Relaxed crystal structures

Lu2Ni3P4 (P-4m2), relaxed in r2SCAN:
{"group": "P-4m2", "cell": {"a": 3.78, "c": 9.158}, "sites": [["Lu", "2g", 0, 0.5, 0.2607], ["Ni", "1a", 0, 0, 0], ["Ni", "1b", 0.5, 0.5, 0], ["Ni", "1c", 0.5, 0.5, 0.5], ["P", "2g", 0, 0.5, 0.6241], ["P", "2g", 0, 0.5, 0.8699]]}

LuNiP (F-43m), relaxed in r2SCAN:
{"group": "F-43m", "cell": {"a": 5.824}, "sites": [["Lu", "4a", 0, 0, 0], ["P", "4b", 0.5, 0.5, 0.5], ["Ni", "4c", 0.25, 0.25, 0.25]]}
